Relaxed structures: P4/nmm CaHI(001) on F-43m CdTe(100)

5 cells of CaHI(001) on 4 of CdTe(100), with [2-10] along [01-1]; the film is strained by +2.9% and +2.9% in the plane and −3.5% along its normal. The learned potential PET-MAD placed the film on the substrate, for up to three pairs of terminations. DFT then relaxed up to 6 Å on each side of the interface, with the rest of the substrate held and the rest of the film rigid, and the same atoms of each slab alone.

The interface (30 Ca, 28 Cd, 30 H, 30 I and 28 Te atoms), relaxed in r2SCAN+rVV10:
146
Lattice="0 9.2304 0 -9.2304 0 0 0 0 60.48" pbc="T T F"
Cd -6.926 2.304 7.379
Te -4.296 2.308 7.411
Te -0.323 2.311 7.415
Te -8.912 6.923 7.411
Te -4.938 6.926 7.415
Cd -2.311 6.919 7.379
Cd -4.615 0.003 9.095
Cd 0 0.001 9.091
Cd -4.615 4.616 9.091
Cd 0 4.618 9.095
Te -6.925 0.015 10.742
Te -6.922 4.602 10.741
Te -2.309 4.63 10.742
Te -2.307 9.217 10.741
Cd -6.923 2.308 12.367
Cd -2.308 2.308 12.367
Cd -6.923 6.923 12.367
Cd -2.308 6.923 12.367
Te -4.615 2.308 13.998
Te 0 2.308 13.998
Te -4.615 6.923 13.998
Te 0 6.923 13.998
Cd -4.615 0 15.63
Cd 0 0 15.63
Cd -4.615 4.615 15.63
Cd 0 4.615 15.63
Te -6.923 0 17.262
Te -2.308 0 17.262
Te -6.923 4.615 17.262
Te -2.308 4.615 17.262
Cd -6.923 2.308 18.894
Cd -2.308 2.308 18.894
Cd -6.923 6.923 18.894
Cd -2.308 6.923 18.894
Te -4.615 2.308 20.525
Te 0 2.308 20.525
Te -4.615 6.923 20.525
Te 0 6.923 20.525
Cd -4.615 0 22.157
Cd 0 0 22.157
Cd -4.615 4.615 22.157
Cd 0 4.615 22.157
Te -2.32 0.025 23.782
Te -6.943 4.588 23.779
Te -2.289 4.633 23.775
Te -6.912 9.202 23.785
Cd -7.016 2.279 25.425
Cd -2.341 2.341 25.428
Cd -6.895 6.881 25.429
Cd -2.228 6.943 25.413
Te -0.074 2.003 27.137
Te -4.689 2.609 27.061
Te -4.541 6.552 27.057
Te -9.172 7.293 27.116
Cd -4.605 9.196 27.176
Cd -0.021 4.65 27.397
I -7.484 1.218 30.819
I -0.139 4.895 30.808
I -2.016 8.614 30.776
I -3.805 3.098 30.902
I -5.715 6.759 30.893
Ca -4.753 0.305 32.385
Ca -1.059 2.135 32.361
Ca -6.597 3.986 32.386
Ca -2.915 5.854 32.376
Ca -8.455 7.7 32.355
H -0.145 0.298 33.519
H -2.898 1.215 33.533
H -5.677 2.148 33.54
H -8.45 3.068 33.521
H -1.961 4.006 33.528
H -4.757 4.924 33.543
H -7.554 5.832 33.526
H -1.063 6.767 33.511
H -3.827 7.692 33.534
H -6.612 8.617 33.538
Ca -7.524 1.224 34.692
Ca -3.823 3.075 34.674
Ca -0.142 4.917 34.705
Ca -5.689 6.765 34.675
Ca -1.987 8.61 34.701
I -4.756 0.302 36.211
I -1.064 2.149 36.211
I -6.602 3.995 36.211
I -2.91 5.841 36.211
I -8.448 7.687 36.211
I -7.525 1.225 39.305
I -3.833 3.071 39.305
I -0.141 4.918 39.305
I -5.679 6.764 39.305
I -1.987 8.61 39.305
Ca -4.756 0.303 40.815
Ca -1.064 2.149 40.815
Ca -6.602 3.995 40.815
Ca -2.91 5.841 40.815
Ca -8.448 7.687 40.815
H -0.142 0.304 41.982
H -2.909 1.225 41.983
H -5.68 2.15 41.982
H -8.448 3.071 41.983
H -1.988 3.996 41.982
H -4.756 4.917 41.983
H -7.526 5.842 41.982
H -1.063 6.764 41.983
H -3.834 7.688 41.982
H -6.602 8.61 41.983
Ca -7.525 1.227 43.148
Ca -3.833 3.073 43.148
Ca -0.14 4.919 43.148
Ca -5.679 6.765 43.148
Ca -1.986 8.611 43.148
I -4.756 0.302 44.659
I -1.064 2.149 44.659
I -6.602 3.995 44.659
I -2.91 5.841 44.659
I -8.448 7.687 44.659
I -7.525 1.225 47.753
I -3.833 3.071 47.753
I -0.141 4.918 47.753
I -5.679 6.764 47.753
I -1.987 8.61 47.753
Ca -4.756 0.303 49.263
Ca -1.064 2.149 49.263
Ca -6.602 3.995 49.263
Ca -2.91 5.841 49.263
Ca -8.448 7.687 49.263
H -0.142 0.304 50.428
H -2.914 1.225 50.429
H -5.681 2.15 50.428
H -8.452 3.071 50.429
H -1.989 3.996 50.428
H -4.76 4.917 50.429
H -7.527 5.842 50.428
H -1.068 6.763 50.429
H -3.835 7.688 50.428
H -6.606 8.609 50.429
Ca -7.527 1.226 51.588
Ca -3.835 3.072 51.588
Ca -0.143 4.918 51.588
Ca -5.681 6.764 51.588
Ca -1.989 8.61 51.588
I -4.757 0.301 53.132
I -1.065 2.147 53.132
I -6.603 3.993 53.132
I -2.911 5.839 53.132
I -8.449 7.686 53.132

The strained slab of P4/nmm CaHI(001) alone (30 Ca, 30 H and 30 I atoms), relaxed in r2SCAN+rVV10:
90
Lattice="0 9.2304 0 -9.2304 0 0 0 0 35.84" pbc="T T F"
I -7.525 1.225 6.77
I -3.833 3.071 6.77
I -0.141 4.917 6.77
I -5.679 6.763 6.77
I -1.987 8.609 6.77
Ca -4.756 0.302 8.309
Ca -1.065 2.149 8.31
Ca -6.602 3.995 8.308
Ca -2.91 5.841 8.31
Ca -8.448 7.687 8.308
H -0.141 0.302 9.467
H -2.91 1.226 9.467
H -5.68 2.148 9.467
H -8.449 3.071 9.467
H -1.987 3.994 9.467
H -4.757 4.917 9.467
H -7.526 5.84 9.467
H -1.065 6.764 9.467
H -3.833 7.686 9.467
H -6.602 8.609 9.467
Ca -7.525 1.225 10.627
Ca -3.834 3.071 10.627
Ca -0.141 4.917 10.627
Ca -5.679 6.763 10.628
Ca -1.987 8.609 10.627
I -4.755 0.3 12.139
I -1.063 2.146 12.139
I -6.601 3.993 12.139
I -2.909 5.839 12.139
I -8.447 7.685 12.139
I -7.524 1.223 15.233
I -3.832 3.069 15.233
I -0.14 4.915 15.233
I -5.678 6.762 15.233
I -1.986 8.608 15.233
Ca -4.755 0.301 16.743
Ca -1.063 2.147 16.743
Ca -6.601 3.993 16.743
Ca -2.909 5.839 16.743
Ca -8.447 7.685 16.743
H -0.141 0.301 17.91
H -2.909 1.223 17.91
H -5.679 2.148 17.91
H -8.447 3.069 17.91
H -1.987 3.994 17.91
H -4.755 4.915 17.91
H -7.526 5.84 17.91
H -1.062 6.761 17.91
H -3.833 7.686 17.91
H -6.601 8.607 17.91
Ca -7.524 1.225 19.076
Ca -3.832 3.071 19.076
Ca -0.139 4.917 19.076
Ca -5.678 6.763 19.076
Ca -1.986 8.609 19.076
I -4.755 0.3 20.587
I -1.063 2.146 20.587
I -6.601 3.993 20.587
I -2.909 5.839 20.587
I -8.447 7.685 20.587
I -7.524 1.223 23.681
I -3.832 3.069 23.681
I -0.14 4.915 23.681
I -5.678 6.762 23.681
I -1.986 8.608 23.681
Ca -4.755 0.301 25.191
Ca -1.063 2.147 25.191
Ca -6.601 3.993 25.191
Ca -2.909 5.839 25.191
Ca -8.447 7.685 25.191
H -0.141 0.302 26.355
H -2.913 1.223 26.356
H -5.68 2.148 26.355
H -8.451 3.069 26.356
H -1.988 3.994 26.355
H -4.759 4.915 26.356
H -7.526 5.84 26.355
H -1.067 6.761 26.356
H -3.834 7.686 26.355
H -6.605 8.607 26.356
Ca -7.526 1.224 27.515
Ca -3.834 3.07 27.515
Ca -0.142 4.916 27.515
Ca -5.68 6.762 27.515
Ca -1.988 8.608 27.515
I -4.756 0.299 29.06
I -1.064 2.145 29.06
I -6.602 3.991 29.06
I -2.91 5.837 29.06
I -8.448 7.683 29.06

The interface (30 Ca, 28 Cd, 30 H, 30 I and 28 Te atoms), relaxed in r2SCAN+rVV10:
146
Lattice="0 9.2304 0 -9.2304 0 0 0 0 64" pbc="T T F"
Te -0.024 2.299 7.454
Te -4.64 6.915 7.454
Cd -9.229 0.595 9.524
Cd -9.217 4.02 9.515
Cd -4.614 5.21 9.524
Cd -4.602 8.635 9.515
Te -6.919 0.006 11.039
Te -2.306 0.007 11.05
Te -6.921 4.622 11.05
Te -2.304 4.622 11.039
Cd -6.899 2.311 12.694
Cd -2.329 2.32 12.696
Cd -6.945 6.935 12.696
Cd -2.283 6.926 12.694
Te -4.615 2.308 14.316
Te 0 2.308 14.316
Te -4.615 6.923 14.316
Te 0 6.923 14.316
Cd -4.615 0 15.948
Cd 0 0 15.948
Cd -4.615 4.615 15.948
Cd 0 4.615 15.948
Te -6.923 0 17.579
Te -2.308 0 17.579
Te -6.923 4.615 17.579
Te -2.308 4.615 17.579
Cd -6.923 2.308 19.211
Cd -2.308 2.308 19.211
Cd -6.923 6.923 19.211
Cd -2.308 6.923 19.211
Te -4.615 2.308 20.843
Te 0 2.308 20.843
Te -4.615 6.923 20.843
Te 0 6.923 20.843
Cd -4.615 0 22.475
Cd 0 0 22.475
Cd -4.615 4.615 22.475
Cd 0 4.615 22.475
Te -6.923 0 24.107
Te -2.308 0 24.107
Te -6.923 4.615 24.107
Te -2.308 4.615 24.107
Cd -6.936 2.324 25.712
Cd -2.295 2.291 25.714
Cd -6.932 6.901 25.749
Cd -2.296 6.945 25.748
Te -9.229 2.307 27.336
Te -4.617 2.304 27.296
Te -4.614 6.92 27.405
Te 0 6.925 27.439
Cd -8.606 0.037 28.92
Cd -5.176 0.033 28.889
Cd -4.055 4.575 28.886
Cd -0.625 4.583 28.914
Te -6.869 0.374 30.928
Te -2.359 4.214 30.917
I -3.641 0.327 34.236
I -9.173 2.182 34.248
I -5.466 4.03 34.239
I -1.768 5.903 34.365
I -7.337 7.686 34.351
Ca -6.398 1.261 35.803
Ca -2.711 3.097 35.807
Ca -8.239 4.94 35.848
Ca -4.556 6.796 35.836
Ca -0.868 8.652 35.846
H -8.248 0.35 36.978
H -1.793 1.262 36.973
H -4.555 2.178 36.964
H -7.316 3.096 36.972
H -0.86 4.008 36.98
H -3.64 4.937 36.977
H -6.389 5.854 36.99
H -9.168 6.796 37.005
H -2.721 7.738 36.989
H -5.472 8.652 36.976
Ca -1.787 5.87 38.127
Ca -7.322 7.72 38.13
Ca -3.637 0.338 38.154
Ca -9.17 2.179 38.151
Ca -5.473 4.02 38.153
I -6.401 1.256 39.661
I -2.708 3.102 39.661
I -8.247 4.948 39.661
I -4.554 6.794 39.661
I -0.862 8.64 39.661
I -3.632 0.333 42.755
I -9.17 2.179 42.755
I -5.478 4.025 42.755
I -1.786 5.871 42.755
I -7.324 7.717 42.755
Ca -6.401 1.256 44.264
Ca -2.708 3.102 44.264
Ca -8.247 4.949 44.264
Ca -4.554 6.795 44.264
Ca -0.862 8.641 44.264
H -8.246 0.332 45.432
H -1.787 1.257 45.432
H -4.554 2.179 45.432
H -7.325 3.103 45.432
H -0.862 4.025 45.432
H -3.633 4.949 45.432
H -6.4 5.871 45.432
H -9.171 6.795 45.432
H -2.708 7.717 45.432
H -5.479 8.641 45.432
Ca -3.631 0.334 46.597
Ca -9.169 2.18 46.597
Ca -5.477 4.026 46.597
Ca -1.785 5.873 46.597
Ca -7.323 7.719 46.597
I -6.401 1.256 48.109
I -2.708 3.102 48.109
I -8.247 4.948 48.109
I -4.554 6.794 48.109
I -0.862 8.64 48.109
I -3.632 0.333 51.203
I -9.17 2.179 51.203
I -5.478 4.025 51.203
I -1.786 5.871 51.203
I -7.324 7.717 51.203
Ca -6.401 1.256 52.712
Ca -2.708 3.102 52.712
Ca -8.247 4.949 52.712
Ca -4.554 6.795 52.712
Ca -0.862 8.641 52.712
H -8.251 0.332 53.878
H -1.787 1.257 53.877
H -4.559 2.178 53.878
H -7.325 3.103 53.877
H -0.867 4.024 53.878
H -3.633 4.949 53.877
H -6.405 5.87 53.878
H -9.171 6.795 53.877
H -2.713 7.716 53.878
H -5.479 8.641 53.877
Ca -3.634 0.333 55.037
Ca -9.172 2.179 55.037
Ca -5.48 4.025 55.037
Ca -1.788 5.871 55.037
Ca -7.326 7.718 55.037
I -6.402 1.254 56.581
I -2.709 3.1 56.581
I -8.248 4.947 56.581
I -4.556 6.793 56.581
I -0.863 8.639 56.581
